Relaxed surfaces of Ba3GaITe4 (I4/mcm)

Miller indices refer to the conventional cell with roughly a = 9.1 Å, c = 15.9 Å. A slab's termination, or an adsorbate's site, needn't be the most stable one. Unless it was free, the lattice is the bulk crystal's, which may come from another functional.

A (112) slab (18 Ba, 6 Ga, 6 I and 24 Te atoms), relaxed in r2SCAN:
54
Lattice="10.2402 0 0 0 13.1225 0 0 0 30.9124" pbc="T T F"
I 6.465 0.018 8.048
Te 9.077 4.836 7.955
Ga 0.961 3.588 8.456
Te 3.146 4.905 8.683
Te 1.377 1.157 9.02
Ba 6.245 3.221 9.107
Te 6.844 9.651 10.282
Te 1.043 9.812 10.312
Ba 3.874 11.976 10.308
Ba 3.814 7.796 10.519
Ba 8.955 12.589 10.643
Ba 9.071 6.916 10.803
Ba 2.729 3.185 11.789
Te 5.767 5.343 11.925
Te 5.673 1.217 11.997
Te 9.438 3.176 12.343
I 1.745 6.427 12.856
Ga 6.869 9.719 12.903
Ga 6.945 3.282 13.04
I 1.85 13.081 12.967
Te 4.344 9.803 13.476
Ba 0.962 9.8 13.82
Te 8.155 11.75 14.015
Te 8.162 7.779 14.149
Te 2.795 3.256 15.283
Ba 9.97 1.223 15.456
Ba 9.97 5.139 15.456
Ba 4.85 6.573 15.456
Ba 4.85 13.02 15.456
Te 6.906 3.256 15.629
Te 1.539 7.779 16.764
Te 1.546 11.75 16.897
Ba 8.739 9.8 17.093
Te 5.357 9.803 17.437
Ga 2.755 3.282 17.873
I 7.851 13.081 17.945
Ga 2.831 9.719 18.009
I 7.955 6.427 18.056
Te 0.262 3.176 18.57
Te 4.028 1.217 18.915
Te 3.933 5.343 18.988
Ba 6.972 3.185 19.123
Ba 0.629 6.916 20.109
Ba 0.745 12.589 20.269
Ba 5.887 7.796 20.394
Te 2.856 9.651 20.63
Te 8.658 9.812 20.601
Ba 5.827 11.976 20.604
Ba 3.456 3.221 21.805
Te 8.323 1.157 21.893
Te 6.555 4.905 22.23
Ga 8.74 3.588 22.456
I 3.236 0.018 22.865
Te 0.624 4.836 22.957

A (112) slab (18 Ba, 6 Ga, 6 I and 24 Te atoms), relaxed in r2SCAN with the first 22 atoms held:
54
Lattice="10.2402 0 0 0 13.1225 0 0 0 30.4219" pbc="T T F"
Te 9.902 7.808 12.406
Ba 6.875 9.842 12.447
Te 9.902 11.875 12.406
Te 3.473 9.842 12.937
I 6.036 0 13.452
Ga 0.916 3.281 13.452
I 6.036 6.561 13.452
Ga 0.916 9.842 13.452
Te 8.599 3.281 13.967
Te 2.17 1.247 14.499
Ba 5.197 3.281 14.457
Te 2.17 5.314 14.499
Te 7.001 9.842 15.882
Ba 9.054 0 15.971
Ba 9.054 6.561 15.971
Ba 3.934 7.871 15.971
Ba 3.934 11.813 15.971
Te 0.867 9.842 16.06
Te 5.698 1.247 17.443
Te 5.698 5.314 17.443
Ba 2.671 3.281 17.484
Te 9.509 3.281 17.975
Te 8.057 3.281 7.653
I 0.174 6.606 8.403
I 0.174 13.078 8.403
Ga 5.999 3.281 8.785
Te 2.509 9.842 8.88
Ga 4.944 9.842 9.194
Ba 9.384 9.842 9.219
Te 6.278 7.738 9.466
Te 6.278 11.945 9.466
Te 4.759 3.281 10.842
Ba 8.33 1.249 10.861
Te 0.956 3.281 10.857
Ba 8.33 5.312 10.861
Ba 2.729 6.753 10.923
Ba 2.729 12.931 10.923
I 1.709 6.587 18.314
I 1.709 13.096 18.314
Ga 6.966 3.281 18.637
Ga 6.955 9.842 18.563
Te 4.398 9.842 19.052
Ba 1.055 9.842 19.556
Te 8.081 7.858 19.861
Te 8.081 11.826 19.861
Ba 4.444 0.281 20.659
Ba 4.444 6.28 20.659
Ba 10.03 1.27 20.878
Ba 10.03 5.291 20.878
Te 2.627 3.281 20.953
Te 6.937 3.281 21.255
Te 1.616 7.679 22.349
Te 1.616 12.005 22.349
Ba 9.401 9.842 22.695

A (110) slab (12 Ba, 4 Ga, 4 I and 16 Te atoms), relaxed in r2SCAN:
36
Lattice="10.2402 0 0 -1.8322 10.0749 0 0 0 28.9225" pbc="T T F"
I 4.85 5.088 7.411
Ba 7.006 2.697 8.647
Te 3.908 1.108 8.979
Te 0.082 3.745 8.952
Ba 6.212 7.395 9.432
Ba 3.228 4.136 10.835
Ga 5.076 0.014 10.999
Ga 9.302 4.975 11
Te 7.743 0.403 11.054
Ba 0.935 0.956 11.132
Te -1.004 7.604 11.133
Te 3.304 7.492 11.343
Te 6.688 4.54 11.459
Te 3.945 1.1 13.1
Te 0.378 4.055 13.059
Ba 6.313 7.597 13.333
Ba 1.161 7.579 14.331
I 10.215 0.048 14.43
I 4.179 5.086 14.492
Ba 7.197 2.542 14.591
Ba 2.109 2.559 15.589
Te 8.149 6.138 15.822
Te 4.582 9.093 15.864
Te 0.652 9.577 17.464
Te 9.34 2.455 17.58
Te 5.032 2.567 17.79
Ba 5.139 5.994 17.79
Ga 9.28 5.051 17.923
Te 1.707 5.44 17.868
Ga 3.266 10.013 17.922
Ba 7.432 9.174 18.087
Ba 2.008 2.358 19.49
Te 8.112 6.146 19.944
Te 4.286 8.783 19.97
Ba 0.97 7.734 20.275
I 0.646 0.051 21.511

A (101) slab (24 Ba, 8 Ga, 8 I and 32 Te atoms), relaxed in r2SCAN with the first 30 atoms held:
72
Lattice="10.2402 0 0 -1.8322 16.544 0 0 0 31.924" pbc="T T F"
Ba 8.138 2.632 13.167
Ba 2.102 10.904 13.167
Te 6.374 5.556 13.556
Te 0.338 13.828 13.556
Ba 3.018 3.67 13.964
Ga 5.12 7.806 13.964
Ba 7.222 11.942 13.964
Ga -0.916 16.078 13.964
Te 2.563 7.493 14.372
Te 6.767 15.765 14.372
Ba 9.401 7.194 14.761
Ba 3.365 15.466 14.761
Te -0.338 3.763 15.891
Te 3.866 12.035 15.891
Te 2.17 0.51 16.033
I 6.036 2.137 15.962
Te 6.374 8.782 16.033
I 0 10.409 15.962
Ba 6.875 5.351 17.162
Ba 0.839 13.623 17.162
Te 3.473 5.052 17.552
Te 7.677 13.324 17.552
Ba 9.054 0.603 17.96
Ga 0.916 4.739 17.96
Ba 3.018 8.875 17.96
Ga 5.12 13.011 17.96
Te -0.338 6.989 18.368
Te 3.866 15.261 18.368
Ba 3.934 1.641 18.757
Ba 8.138 9.913 18.757
I 4.255 7.949 7.906
Te 3.633 0.999 8.129
Te 8.246 9.199 8.177
Ba 5.454 11.01 8.978
Ba 1.089 3.035 9.148
Te 7.614 2.818 9.526
Te 1.706 11.365 9.63
Ga 4.998 2.374 9.856
Ga -0.859 10.769 9.86
Te 8.056 13.121 10.128
Ba 6.792 6.649 10.192
Ba 1.065 14.887 10.36
Te 3.726 4.645 10.507
Ba 2.065 7.885 10.571
Ba 6.271 16.012 10.806
I -0.172 5.359 11.572
Te 0.875 1.083 11.848
I 4.227 13.462 11.769
Te 5.112 9.418 11.926
Te 5.093 0.996 12.13
Te -0.927 9.487 12.198
Te 6.963 3.058 19.726
Te 0.943 11.549 19.794
Te 0.925 3.127 19.998
Te 5.161 11.462 20.076
I -0.023 15.627 20.155
I 6.209 7.186 20.352
Ba 8.173 13.077 21.118
Ba 3.971 4.66 21.353
Te 2.31 7.9 21.417
Ba 3.139 14.202 21.564
Ba 9.484 5.896 21.732
Te 6.388 15.968 21.796
Ga 6.896 1.776 22.064
Ga 1.038 10.171 22.068
Te 4.33 1.18 22.294
Te 8.662 9.727 22.398
Ba 4.947 9.51 22.776
Ba 0.582 1.535 22.946
Te 8.03 3.346 23.747
Te 2.403 11.546 23.795
I 1.782 4.596 24.018

A (100) slab (18 Ba, 6 Ga, 6 I and 24 Te atoms), relaxed in r2SCAN:
54
Lattice="9.279 0 0 0 15.7241 0 0 0 27.9548" pbc="T T F"
Ba 3.554 0 8.049
Te 6.267 2.329 7.978
Te 3.012 5.533 7.978
Ba 5.725 7.862 8.049
Te 3.012 10.191 7.978
Te 6.267 13.396 7.978
I 0.215 0 8.976
I 9.064 7.862 8.976
Ga 4.639 3.931 9.197
Ga 4.639 11.793 9.197
Ba 0 3.931 9.724
Ba 0 11.793 9.724
Ba 6.19 0 10.706
Ba 3.089 7.862 10.706
Te 3.272 2.27 10.768
Te 6.007 5.592 10.768
Te 6.007 10.132 10.768
Te 3.272 13.454 10.768
Ba 1.417 0 12.482
Ba 7.862 7.862 12.482
Te 7.831 2.29 12.578
Te 1.448 5.572 12.578
Te 1.448 10.153 12.578
Te 7.831 13.434 12.578
I 4.639 0 13.977
Ga 0 3.931 13.977
Ba 4.639 3.931 13.977
I 4.639 7.862 13.977
Ga 0 11.793 13.977
Ba 4.639 11.793 13.977
Te 1.448 2.29 15.377
Te 7.831 5.572 15.377
Te 7.831 10.153 15.377
Te 1.448 13.434 15.377
Ba 7.862 0 15.473
Ba 1.417 7.862 15.473
Ba 3.089 0 17.249
Te 6.007 2.27 17.187
Te 3.272 5.592 17.187
Ba 6.19 7.862 17.249
Te 3.272 10.132 17.187
Te 6.007 13.454 17.187
Ba 0 3.931 18.231
Ba 0 11.793 18.231
Ga 4.639 3.931 18.758
Ga 4.639 11.793 18.758
I 9.064 0 18.979
I 0.215 7.862 18.979
Ba 5.725 0 19.906
Ba 3.554 7.862 19.906
Te 3.012 2.329 19.977
Te 6.267 5.533 19.977
Te 6.267 10.191 19.977
Te 3.012 13.396 19.977
